Relaxed structures: P21/m PbTi3O7(001) on P4/nmm SrTiN2(001)

3 cells of PbTi3O7(001) on 5 of SrTiN2(001), with [010] along [100]; the film is strained by +1.8% and −1.9% in the plane and +0.0% along its normal. The learned potential PET-MAD placed the film on the substrate, for up to three pairs of terminations. DFT then relaxed up to 6 Å on each side of the interface, with the rest of the substrate held and the rest of the film rigid, and the same atoms of each slab alone.

The strained slab of P21/m PbTi3O7(001) alone (84 O, 12 Pb and 36 Ti atoms), relaxed in r2SCAN+rVV10:
132
Lattice="3.877 0 0 0 19.3852 0 0 0 33.6" pbc="T T F"
O 3.875 3.663 6.712
O 3.874 10.125 6.713
O 3.875 16.586 6.712
O 3.875 0.084 7.21
O 3.875 6.546 7.21
O 3.875 13.008 7.21
Ti 3.872 2.019 7.438
Ti 3.872 8.48 7.439
Ti 3.872 14.942 7.439
O 1.937 1.973 7.71
O 1.936 8.435 7.71
O 1.937 14.896 7.71
Ti 0 5.003 8.039
Ti 3.876 11.465 8.039
Ti 3.876 17.927 8.038
O 1.94 4.691 8.601
O 1.938 11.152 8.601
O 1.94 17.614 8.601
O 3.876 2.739 9.187
O 3.876 9.201 9.187
O 3.876 15.663 9.187
Ti 1.939 2.614 9.577
Ti 1.937 9.076 9.577
Ti 1.938 15.538 9.577
O 0.004 5.555 10.014
O 0.001 12.016 10.014
O 0.005 18.478 10.014
O 1.944 1.023 10.3
O 1.943 7.485 10.3
O 1.94 13.947 10.3
Ti 1.912 5.585 10.468
Ti 1.922 12.047 10.468
Ti 1.907 18.508 10.468
O 1.938 3.671 11.127
O 1.938 10.133 11.127
O 1.938 16.594 11.127
O 1.941 5.873 12.298
O 1.941 12.335 12.298
O 1.941 18.797 12.298
Pb 0.005 1.092 12.537
Pb 0.005 7.554 12.537
Pb 0.005 14.015 12.537
Ti 1.944 4.029 13.09
Ti 1.944 10.491 13.09
Ti 1.944 16.953 13.09
O 0.004 4.231 13.355
O 0.004 10.693 13.355
O 0.004 17.154 13.355
O 1.942 2.261 13.566
O 1.942 8.723 13.566
O 1.942 15.184 13.566
O 0.003 0.292 14.723
O 0.003 6.753 14.723
O 0.003 13.215 14.723
O 1.942 4.788 14.934
O 1.942 11.25 14.934
O 1.942 17.711 14.934
Ti 0.005 4.984 15.196
Ti 0.005 11.446 15.196
Ti 0.005 17.908 15.196
Pb 1.944 1.459 15.755
Pb 1.944 7.921 15.755
Pb 1.944 14.383 15.755
O 0.003 3.143 15.992
O 0.003 9.605 15.992
O 0.003 16.066 15.992
O 0.005 5.374 17.182
O 0.005 11.836 17.182
O 0.005 18.298 17.182
Ti 0.006 3.443 17.794
Ti 0.006 9.905 17.794
Ti 0.006 16.366 17.794
O 0.003 1.542 18.073
O 0.003 8.003 18.073
O 0.003 14.465 18.073
O 1.942 3.507 18.18
O 1.942 9.968 18.18
O 1.942 16.43 18.18
Ti 0.002 6.415 18.801
Ti 0.002 12.876 18.801
Ti 0.002 19.338 18.801
O 1.943 6.179 19.232
O 1.943 12.641 19.232
O 1.943 19.102 19.232
O 0.004 4.334 19.671
O 0.004 10.796 19.671
O 0.004 17.257 19.671
Ti 1.944 4.097 20.098
Ti 1.944 10.559 20.098
Ti 1.944 17.021 20.098
O 0.004 0.543 20.721
O 0.004 7.005 20.721
O 0.004 13.466 20.721
O 1.944 2.508 20.823
O 1.944 8.97 20.823
O 1.944 15.431 20.823
Ti 1.94 0.608 21.108
Ti 1.94 7.07 21.108
Ti 1.94 13.532 21.108
O 1.938 5.116 21.716
O 1.938 11.578 21.716
O 1.938 18.04 21.716
O 1.937 0.88 22.905
O 1.937 7.342 22.905
O 1.937 13.804 22.905
Pb 0.006 2.491 23.469
Pb 0.006 8.952 23.469
Pb 0.006 15.414 23.469
Ti 1.943 5.471 23.628
Ti 1.943 11.933 23.628
Ti 1.943 18.395 23.628
O 0 5.65 23.876
O 0 12.112 23.876
O 0 18.574 23.876
O 1.94 3.727 24.326
O 1.94 10.189 24.326
O 1.94 16.65 24.326
O 1.938 6.249 25.402
O 1.938 12.711 25.402
O 1.938 19.172 25.402
O 0 1.77 25.747
Ti 0.002 6.383 25.685
O 0 8.232 25.747
Ti 0.002 12.844 25.685
O 0 14.693 25.747
Ti 0.002 19.306 25.685
Pb 1.947 3.511 26.621
Pb 1.947 9.973 26.621
Pb 1.947 16.435 26.621
O 0.001 5.044 26.88
O 0.001 11.505 26.88
O 0.001 17.967 26.88

The interface (60 N, 84 O, 12 Pb, 30 Sr and 66 Ti atoms), relaxed in r2SCAN+rVV10:
252
Lattice="3.877 0 0 0 19.3852 0 0 0 57.6" pbc="T T F"
Sr 0.007 1.942 7.126
Sr 0.007 5.819 7.126
Sr 0.007 9.696 7.126
Sr 0.007 13.573 7.126
Sr 0.007 17.45 7.126
N 1.942 0 7.283
N 1.942 3.877 7.283
N 1.942 7.754 7.283
N 1.942 11.631 7.283
N 1.942 15.508 7.283
Ti 1.94 0.003 9.098
Ti 1.94 3.88 9.098
Ti 1.94 7.757 9.098
Ti 1.94 11.634 9.098
Ti 1.94 15.511 9.098
N 3.875 0.002 9.758
N 1.935 1.941 9.76
N 3.875 3.879 9.758
N 1.935 5.818 9.76
N 3.875 7.756 9.758
N 1.935 9.695 9.76
N 3.875 11.633 9.758
N 1.935 13.572 9.76
N 3.875 15.51 9.758
N 1.935 17.449 9.76
Ti 0 1.94 10.416
Ti 0 5.817 10.416
Ti 0 9.694 10.416
Ti 0 13.571 10.416
Ti 0 17.448 10.416
N 0 1.939 12.244
N 0 5.816 12.244
N 0 9.693 12.244
N 0 13.57 12.244
N 0 17.447 12.244
Sr 1.939 0 12.351
Sr 1.939 3.877 12.351
Sr 1.939 7.754 12.351
Sr 1.939 11.631 12.351
Sr 1.939 15.508 12.351
Sr 0 1.939 14.841
Sr 0 5.816 14.841
Sr 0 9.693 14.841
Sr 0 13.57 14.841
Sr 0 17.447 14.841
N 1.939 0 14.947
N 1.939 3.877 14.947
N 1.939 7.754 14.947
N 1.939 11.631 14.947
N 1.939 15.508 14.947
Ti 1.939 0 16.775
Ti 1.939 3.877 16.775
Ti 1.939 7.754 16.775
Ti 1.939 11.631 16.775
Ti 1.939 15.508 16.775
N 0 0 17.442
N 1.939 1.939 17.442
N 0 3.877 17.442
N 1.939 5.816 17.442
N 0 7.754 17.442
N 1.939 9.693 17.442
N 0 11.631 17.442
N 1.939 13.57 17.442
N 0 15.508 17.442
N 1.939 17.447 17.442
Ti 0 1.939 18.108
Ti 0 5.816 18.108
Ti 0 9.693 18.108
Ti 0 13.57 18.108
Ti 0 17.447 18.108
N 0 1.939 19.936
N 0 5.816 19.936
N 0 9.693 19.936
N 0 13.57 19.936
N 0 17.447 19.936
Sr 1.939 0 20.043
Sr 1.939 3.877 20.043
Sr 1.939 7.754 20.043
Sr 1.939 11.631 20.043
Sr 1.939 15.508 20.043
Sr 0 1.939 22.533
Sr 0 5.816 22.533
Sr 0 9.693 22.533
Sr 0 13.57 22.533
Sr 0 17.447 22.533
N 1.939 0 22.639
N 1.939 3.877 22.639
N 1.939 7.754 22.639
N 1.939 11.631 22.639
N 1.939 15.508 22.639
Ti 1.939 0.002 24.449
Ti 1.939 3.884 24.477
Ti 1.939 7.737 24.467
Ti 1.939 11.644 24.457
Ti 1.939 15.497 24.463
N 0.001 0.001 25.067
N 1.94 1.955 25.108
N 0.001 7.718 25.095
N 1.94 9.693 25.054
N 0.001 11.663 25.126
N 0.001 15.468 25.115
N 1.94 17.431 25.057
N 0.001 3.911 25.187
N 1.94 5.813 25.207
N 1.94 13.564 25.214
Ti 0.002 9.68 25.719
Ti 0.001 17.448 25.727
Ti 0.001 1.899 25.787
Ti 0.002 13.586 25.848
Ti 0.002 5.84 25.864
N 0.003 9.702 27.499
N 0.002 17.459 27.507
N 0.002 1.859 27.59
Sr 1.941 11.577 27.641
Sr 1.941 3.713 27.714
N 0.002 5.844 27.748
N 0.002 13.574 27.724
Sr 1.941 15.644 27.792
Sr 1.941 19.246 27.845
Sr 1.942 8.068 27.988
O 1.946 4.414 30.036
Pb 0.004 5.875 29.997
O 1.954 11.681 30.004
Pb 0.003 13.449 30.098
O 1.948 15.196 30.175
O 1.945 18.199 30.256
O 1.954 8.605 30.43
Pb 0.005 0.338 30.845
Ti 1.957 10.252 31.1
Ti 1.945 16.679 31.193
Ti 1.946 3.449 31.626
O 0.018 10.293 31.574
O 0.007 16.612 31.628
O 1.946 1.645 31.747
O 0.008 3.724 31.769
O 0.003 19.047 33.006
O 1.956 10.629 33.12
O 0.01 6.265 33.195
Pb 1.95 7.729 33.172
O 0.02 12.652 33.187
O 1.943 17.058 33.183
O 1.947 4.316 33.307
Ti 0.025 10.849 33.401
Ti 0.02 17.201 33.471
Ti 0.008 4.546 33.622
Pb 1.95 0.799 34.066
O 0.015 8.998 34.241
Pb 2.001 13.571 34.226
O 0.007 2.508 34.272
O 3.87 15.395 34.266
O 0.009 4.683 35.512
O 0.006 11.188 35.489
O 0.013 17.618 35.458
Ti 0.011 2.763 36.069
Ti 0.011 9.225 36.069
Ti 0.011 15.687 36.069
O 0.008 0.862 36.347
O 0.008 7.324 36.347
O 0.008 13.785 36.347
O 1.947 2.827 36.455
O 1.947 9.288 36.455
O 1.947 15.75 36.455
Ti 0.007 5.735 37.075
Ti 0.007 12.197 37.075
Ti 0.007 18.658 37.075
O 1.948 5.499 37.507
O 1.948 11.961 37.507
O 1.948 18.423 37.507
O 0.009 3.654 37.946
O 0.009 10.116 37.946
O 0.009 16.577 37.946
Ti 1.949 3.417 38.372
Ti 1.949 9.879 38.372
Ti 1.949 16.341 38.372
O 0.009 6.325 38.995
O 0.009 12.787 38.995
O 0.009 19.248 38.995
O 1.949 1.828 39.098
O 1.949 8.29 39.098
O 1.949 14.752 39.098
Ti 1.945 6.39 39.382
Ti 1.945 12.852 39.382
Ti 1.945 19.313 39.382
O 1.946 4.457 39.996
O 1.946 10.919 39.996
O 1.946 17.38 39.996
O 1.946 0.228 41.185
O 1.946 6.69 41.185
O 1.946 13.152 41.185
Pb 0.01 1.909 41.424
Pb 0.01 8.37 41.424
Pb 0.01 14.832 41.424
Ti 1.949 4.846 41.977
Ti 1.949 11.308 41.977
Ti 1.949 17.77 41.977
O 0.009 5.048 42.242
O 0.009 11.509 42.242
O 0.009 17.971 42.242
O 1.948 3.078 42.452
O 1.948 9.539 42.452
O 1.948 16.001 42.452
O 0.008 1.108 43.61
O 0.008 7.57 43.61
O 0.008 14.032 43.61
O 1.948 5.605 43.821
O 1.948 12.066 43.821
O 1.948 18.528 43.821
Ti 0.01 5.801 44.083
Ti 0.01 12.262 44.083
Ti 0.01 18.724 44.083
Pb 1.949 2.276 44.641
Pb 1.949 8.738 44.641
Pb 1.949 15.199 44.641
O 0.008 3.96 44.879
O 0.008 10.421 44.879
O 0.008 16.883 44.879
O 0.012 6.154 46.041
O 0.012 12.615 46.041
O 0.012 19.077 46.041
Ti 0.003 4.229 46.707
Ti 0.003 10.69 46.707
Ti 0.003 17.152 46.707
O 0.016 2.334 46.857
O 0.016 8.796 46.857
O 0.016 15.258 46.857
O 1.953 4.26 47.156
O 1.953 10.722 47.156
O 1.953 17.184 47.156
Ti 0.014 0.744 47.587
Ti 0.014 7.206 47.587
Ti 0.014 13.667 47.587
O 1.953 0.621 47.97
O 1.953 7.083 47.97
O 1.953 13.545 47.97
O 0.014 5.136 48.574
O 0.014 11.598 48.574
O 0.014 18.059 48.574
Ti 1.952 4.837 49.133
Ti 1.952 11.299 49.133
Ti 1.952 17.761 49.133
O 0.013 1.413 49.443
O 0.013 7.875 49.443
O 0.013 14.337 49.443
Ti 1.955 1.368 49.714
Ti 1.955 7.83 49.714
Ti 1.955 14.292 49.714
O 1.951 3.293 49.97
O 1.951 9.755 49.97
O 1.951 16.216 49.97
O 1.951 6.195 50.456
O 1.951 12.657 50.456
O 1.951 19.118 50.456

The strained slab of P21/m PbTi3O7(001) alone (84 O, 12 Pb and 36 Ti atoms), relaxed in r2SCAN+rVV10:
132
Lattice="3.877 0 0 0 19.3852 0 0 0 33.6" pbc="T T F"
O 1.953 4.804 6.736
O 1.954 11.266 6.736
O 1.947 17.728 6.736
Pb 3.858 6.328 6.977
Pb 0.018 12.788 6.977
Pb 3.849 19.252 6.977
O 1.958 1.586 7.851
Ti 1.948 3.441 7.912
O 1.961 8.048 7.852
Ti 1.953 9.902 7.912
O 1.947 14.51 7.851
Ti 1.944 16.364 7.912
O 0.012 3.571 8.188
O 0.016 10.033 8.187
O 0.007 16.494 8.188
O 0.008 6.088 9.264
O 0.012 12.55 9.264
O 0.004 19.012 9.264
O 1.949 4.162 9.716
O 1.953 10.624 9.716
O 1.945 17.086 9.716
Ti 0.011 4.341 9.966
Ti 0.016 10.803 9.966
Ti 0.01 17.265 9.966
Pb 1.945 0.875 10.13
Pb 1.948 7.336 10.131
Pb 1.953 13.799 10.13
O 0.009 2.479 10.688
O 0.011 8.941 10.688
O 0.008 15.403 10.688
O 0.012 4.703 11.878
O 0.013 11.165 11.878
O 0.011 17.627 11.878
Ti 0.013 2.754 12.492
Ti 0.013 9.216 12.492
Ti 0.013 15.677 12.492
O 0.01 0.852 12.771
O 0.01 7.314 12.771
O 0.01 13.776 12.771
O 1.95 2.817 12.878
O 1.95 9.279 12.878
O 1.95 15.741 12.878
Ti 0.01 5.726 13.499
Ti 0.01 12.187 13.499
Ti 0.01 18.649 13.499
O 1.95 5.49 13.93
O 1.95 11.951 13.93
O 1.95 18.413 13.93
O 0.011 3.645 14.369
O 0.011 10.106 14.369
O 0.011 16.568 14.369
Ti 1.951 3.408 14.795
Ti 1.951 9.87 14.795
Ti 1.951 16.331 14.795
O 0.011 6.316 15.418
O 0.011 12.777 15.418
O 0.011 19.239 15.418
O 1.952 1.819 15.521
O 1.952 8.281 15.521
O 1.952 14.742 15.521
Ti 1.947 6.381 15.806
Ti 1.947 12.842 15.806
Ti 1.947 19.304 15.806
O 1.949 4.448 16.419
O 1.949 10.909 16.419
O 1.949 17.371 16.419
O 1.949 0.219 17.608
O 1.949 6.681 17.608
O 1.949 13.143 17.608
Pb 0.013 1.899 17.847
Pb 0.013 8.361 17.847
Pb 0.013 14.823 17.847
Ti 1.951 4.837 18.4
Ti 1.951 11.299 18.4
Ti 1.951 17.76 18.4
O 0.011 5.038 18.666
O 0.011 11.5 18.666
O 0.011 17.962 18.666
O 1.95 3.068 18.876
O 1.95 9.53 18.876
O 1.95 15.992 18.876
O 0.011 1.099 20.033
O 0.011 7.561 20.033
O 0.011 14.023 20.033
O 1.95 5.595 20.244
O 1.95 12.057 20.244
O 1.95 18.519 20.244
Ti 0.013 5.792 20.506
Ti 0.013 12.253 20.506
Ti 0.013 18.715 20.506
Pb 1.951 2.267 21.065
Pb 1.951 8.728 21.065
Pb 1.951 15.19 21.065
O 0.01 3.95 21.302
O 0.01 10.412 21.302
O 0.01 16.874 21.302
O 0.014 6.144 22.464
O 0.014 12.606 22.464
O 0.014 19.068 22.464
Ti 0.005 4.219 23.13
Ti 0.005 10.681 23.13
Ti 0.005 17.143 23.13
O 0.018 2.325 23.28
O 0.018 8.787 23.28
O 0.018 15.249 23.28
O 1.955 4.251 23.579
O 1.955 10.713 23.579
O 1.955 17.174 23.579
Ti 0.017 0.735 24.011
Ti 0.017 7.196 24.011
Ti 0.017 13.658 24.011
O 1.955 0.612 24.394
O 1.955 7.074 24.394
O 1.955 13.535 24.394
O 0.016 5.127 24.998
O 0.016 11.589 24.998
O 0.016 18.05 24.998
Ti 1.954 4.828 25.556
Ti 1.954 11.29 25.556
Ti 1.954 17.751 25.556
O 0.016 1.404 25.866
O 0.016 7.866 25.866
O 0.016 14.327 25.866
Ti 1.957 1.359 26.137
Ti 1.957 7.821 26.137
Ti 1.957 14.282 26.137
O 1.953 3.284 26.393
O 1.953 9.746 26.393
O 1.953 16.207 26.393
O 1.953 6.186 26.88
O 1.953 12.647 26.88
O 1.953 19.109 26.88
